Relaxed structures: R-3m Y2C(10-14) on Pnma ScAlO3(100)

4 cells of Y2C(10-14) on 3 of ScAlO3(100), with [1-210] along [010]; the film is strained by +0.0% and −0.5% in the plane and +0.4% along its normal. The learned potential PET-MAD placed the film on the substrate, for up to three pairs of terminations. DFT then relaxed up to 6 Å on each side of the interface, with the rest of the substrate held and the rest of the film rigid, and the same atoms of each slab alone.

The interface (42 Al, 20 C, 126 O, 42 Sc and 40 Y atoms), relaxed in r2SCAN+rVV10:
270
Lattice="0 7.1831 0 -14.7766 0 0 0 0 43.2" pbc="T T F"
O -11.513 0.16 6.531
O -6.587 0.16 6.531
O -1.662 0.16 6.531
O -11.513 3.433 6.53
O -6.588 3.433 6.53
O -1.662 3.433 6.53
O -14.238 1.796 7.062
O -9.313 1.796 7.062
O -4.387 1.796 7.062
Sc -12.163 5.389 7.13
Sc -7.237 5.389 7.13
Sc -2.312 5.389 7.13
Al -9.954 0.117 7.482
Al -5.029 0.117 7.482
Al -0.103 0.117 7.482
Sc -12.291 1.797 7.533
Sc -7.366 1.797 7.533
Sc -2.44 1.797 7.533
Al -9.954 3.475 7.481
Al -5.029 3.475 7.481
Al -0.103 3.475 7.481
O -10.201 5.387 7.454
O -5.275 5.387 7.454
O -0.35 5.387 7.454
O -13.297 4.022 8.367
O -8.371 4.022 8.367
O -3.446 4.022 8.367
O -13.297 6.753 8.368
O -8.371 6.753 8.368
O -3.445 6.753 8.368
O -10.774 3.168 9.049
O -5.848 3.168 9.049
O -0.923 3.168 9.049
O -10.773 0.423 9.05
O -5.847 0.423 9.05
O -0.922 0.423 9.05
Sc -14.624 5.387 9.617
Sc -9.699 5.387 9.617
Sc -4.773 5.387 9.617
O -12.923 1.795 9.715
O -7.997 1.795 9.715
O -3.072 1.795 9.715
Al -12.327 0.029 9.97
Al -7.401 0.029 9.97
Al -2.476 0.029 9.97
Al -12.327 3.563 9.97
Al -7.402 3.563 9.97
Al -2.476 3.563 9.97
O -11.732 5.386 10.144
O -6.807 5.386 10.144
O -1.881 5.386 10.144
Sc -9.951 1.796 10.378
Sc -5.026 1.796 10.378
Sc -0.1 1.796 10.378
O -13.818 4.037 11.013
O -8.893 4.037 11.013
O -3.967 4.037 11.013
O -13.817 6.739 11.014
O -8.892 6.739 11.014
O -3.966 6.739 11.014
O -11.373 0.435 11.579
O -6.447 0.435 11.579
O -1.522 0.435 11.579
O -11.373 3.157 11.579
O -6.447 3.157 11.579
O -1.522 3.157 11.579
Sc -12.418 5.387 12.232
Sc -7.492 5.387 12.232
Sc -2.567 5.387 12.232
O -14.191 1.796 12.372
O -9.266 1.796 12.372
O -4.34 1.796 12.372
Al -9.851 0 12.597
Al -4.926 0 12.597
Al 0 0 12.597
Al -9.851 3.592 12.597
Al -4.926 3.592 12.597
Al 0 3.592 12.597
O -10.436 5.387 12.822
O -5.511 5.387 12.822
O -0.585 5.387 12.822
Sc -12.21 1.796 12.961
Sc -7.284 1.796 12.961
Sc -2.359 1.796 12.961
O -13.255 4.026 13.614
O -8.329 4.026 13.614
O -3.404 4.026 13.614
O -13.255 6.748 13.614
O -8.329 6.748 13.614
O -3.404 6.748 13.614
O -10.792 0.435 14.19
O -5.867 0.435 14.19
O -0.941 0.435 14.19
O -10.792 3.157 14.19
O -5.867 3.157 14.19
O -0.941 3.157 14.19
Sc -14.673 5.387 14.843
Sc -9.747 5.387 14.843
Sc -4.822 5.387 14.843
O -12.899 1.796 14.983
O -7.973 1.796 14.983
O -3.048 1.796 14.983
Al -12.314 0 15.208
Al -7.388 0 15.208
Al -2.463 0 15.208
Al -12.314 3.592 15.208
Al -7.388 3.592 15.208
Al -2.463 3.592 15.208
O -11.729 5.387 15.433
O -6.803 5.387 15.433
O -1.878 5.387 15.433
Sc -9.955 1.796 15.573
Sc -5.029 1.796 15.573
Sc -0.104 1.796 15.573
O -13.836 4.026 16.226
O -8.91 4.026 16.226
O -3.984 4.026 16.226
O -13.836 6.748 16.226
O -8.91 6.748 16.226
O -3.984 6.748 16.226
O -11.373 0.435 16.802
O -6.447 0.435 16.802
O -1.522 0.435 16.802
O -11.373 3.157 16.802
O -6.447 3.157 16.802
O -1.522 3.157 16.802
Sc -12.418 5.387 17.455
Sc -7.492 5.387 17.455
Sc -2.567 5.387 17.455
O -14.191 1.796 17.595
O -9.266 1.796 17.595
O -4.34 1.796 17.595
Al -9.851 0 17.82
Al -4.926 0 17.82
Al 0 0 17.82
Al -9.851 3.592 17.82
Al -4.926 3.592 17.82
Al 0 3.592 17.82
O -10.436 5.387 18.045
O -5.511 5.387 18.045
O -0.585 5.387 18.045
Sc -12.21 1.796 18.185
Sc -7.284 1.796 18.185
Sc -2.359 1.796 18.185
O -13.255 4.026 18.838
O -8.329 4.026 18.838
O -3.404 4.026 18.838
O -13.255 6.748 18.838
O -8.329 6.748 18.838
O -3.404 6.748 18.838
O -10.804 0.445 19.409
O -5.873 0.432 19.413
O -0.946 0.432 19.433
O -10.804 3.147 19.409
O -5.873 3.159 19.413
O -0.946 3.16 19.433
Sc -14.677 5.387 20.043
Sc -9.745 5.388 20.049
Sc -4.849 5.387 20.029
O -12.915 1.796 20.238
O -7.968 1.796 20.207
O -3.032 1.796 20.245
Al -12.304 3.604 20.433
Al -12.304 7.17 20.433
Al -7.394 3.602 20.451
Al -2.454 3.618 20.457
Al -7.394 7.173 20.451
Al -2.454 7.157 20.457
O -11.724 5.388 20.67
O -6.801 5.388 20.67
O -1.848 5.387 20.726
Sc -9.949 1.796 20.815
Sc -5.056 1.796 20.773
Sc -0.125 1.796 20.811
O -13.86 4.028 21.407
O -8.928 4.034 21.405
O -3.992 4.034 21.374
O -13.86 6.747 21.407
O -8.928 6.742 21.405
O -3.992 6.741 21.374
O -11.345 0.427 22.036
O -11.345 3.165 22.036
O -6.465 0.432 22.052
O -1.557 0.39 22.141
O -6.465 3.16 22.052
O -1.557 3.202 22.141
Sc -12.344 5.388 22.741
O -14.358 1.796 22.842
O -9.34 1.796 22.838
O -4.517 1.796 22.827
Sc -7.485 5.388 22.783
Al -4.92 3.693 22.858
Sc -2.551 5.388 22.856
Al -4.92 7.082 22.858
Al -9.785 3.647 22.985
Al -14.712 3.68 22.983
Al -14.712 7.095 22.983
Al -9.785 7.129 22.986
O -5.539 5.388 23.213
Sc -12.386 1.796 23.268
O -10.446 5.388 23.323
Sc -2.565 1.796 23.398
O -0.613 5.387 23.426
Sc -7.359 1.796 23.538
O -13.126 3.814 23.927
O -13.126 6.961 23.927
O -8.268 3.844 23.973
O -3.526 3.831 24.027
O -8.267 6.932 23.973
O -3.526 6.944 24.027
C -6.488 1.796 25.718
Y -4.615 3.654 26.028
Y -4.615 7.121 26.027
Y -12.35 3.635 26.074
Y -12.35 7.142 26.074
Y -8.014 3.687 26.202
Y -8.014 7.089 26.202
Y -0.725 3.597 26.45
Y -0.725 7.181 26.45
C -13.8 1.797 26.531
C -6.248 5.388 26.452
C -13.886 5.389 26.634
Y -6.53 1.796 28.673
C -8.202 0.028 28.818
C -8.202 3.565 28.818
Y -6.474 5.388 28.79
C -0.874 0.02 28.901
Y -13.913 1.797 28.857
Y -9.917 1.797 28.904
C -0.874 3.574 28.901
Y -13.92 5.389 28.915
Y -9.905 5.388 28.901
Y -2.575 1.797 28.953
Y -2.556 5.389 28.951
Y -8.309 0.004 31.33
Y -0.92 0.004 31.33
Y -8.309 3.596 31.33
Y -0.92 3.596 31.33
C -10.007 1.793 31.436
C -2.619 1.793 31.436
C -10.007 5.385 31.436
C -2.619 5.385 31.436
Y -11.711 3.585 31.536
Y -4.322 3.585 31.536
Y -11.711 7.177 31.536
Y -4.322 7.177 31.536
Y -10.05 1.792 33.936
Y -2.662 1.792 33.936
Y -10.05 5.384 33.936
Y -2.662 5.384 33.936
Y -13.46 1.792 34.041
Y -6.071 1.792 34.041
C -11.758 3.589 34.022
C -4.37 3.589 34.022
Y -13.46 5.384 34.041
Y -6.071 5.384 34.041
C -11.758 7.181 34.022
C -4.37 7.181 34.022
C -13.599 1.791 36.441
C -6.211 1.791 36.441
C -13.599 5.383 36.441
C -6.211 5.383 36.441
Y -11.88 3.585 36.458
Y -4.492 3.585 36.458
Y -11.88 7.177 36.458
Y -4.492 7.177 36.458
Y -7.762 3.585 36.693
Y -0.374 3.585 36.693
Y -7.762 7.176 36.693
Y -0.374 7.176 36.693

The strained slab of R-3m Y2C(10-14) alone (20 C and 40 Y atoms), relaxed in r2SCAN+rVV10:
60
Lattice="0 7.1831 0 -14.7766 0 0 0 0 24" pbc="T T F"
Y -12.177 0.006 6.787
Y -4.788 0.006 6.787
Y -12.177 3.597 6.787
Y -4.788 3.597 6.787
Y -8.067 0.006 6.98
Y -0.678 0.006 6.98
C -13.752 1.802 7.02
C -6.364 1.802 7.02
Y -8.067 3.598 6.98
Y -0.678 3.598 6.98
C -13.752 5.393 7.02
C -6.364 5.393 7.02
C -8.235 0.006 9.403
C -0.846 0.006 9.403
Y -13.9 1.802 9.398
Y -6.511 1.802 9.398
C -8.235 3.598 9.403
C -0.846 3.598 9.403
Y -13.9 5.394 9.398
Y -6.511 5.394 9.398
Y -9.957 1.802 9.492
Y -2.569 1.802 9.492
Y -9.957 5.394 9.492
Y -2.569 5.394 9.492
Y -8.335 0.011 11.892
Y -0.947 0.011 11.892
Y -8.335 3.602 11.892
Y -0.947 3.602 11.892
C -10.034 1.8 11.998
C -2.645 1.8 11.998
C -10.034 5.391 11.998
C -2.645 5.391 11.998
Y -11.737 0 12.099
Y -4.349 0 12.099
Y -11.737 3.592 12.099
Y -4.349 3.592 12.099
Y -10.077 1.798 14.498
Y -2.688 1.798 14.498
Y -10.077 5.39 14.498
Y -2.688 5.39 14.498
C -11.785 0.004 14.585
C -4.397 0.004 14.585
Y -13.486 1.798 14.603
Y -6.098 1.798 14.603
C -11.785 3.596 14.585
C -4.397 3.596 14.585
Y -13.486 5.39 14.603
Y -6.098 5.39 14.603
Y -11.907 0 17.02
Y -4.519 0 17.02
C -13.626 1.798 17.003
C -6.237 1.798 17.003
Y -11.907 3.592 17.02
Y -4.519 3.592 17.02
C -13.626 5.389 17.003
C -6.237 5.389 17.003
Y -7.789 -0.001 17.256
Y -0.401 -0.001 17.256
Y -7.789 3.591 17.256
Y -0.401 3.591 17.256
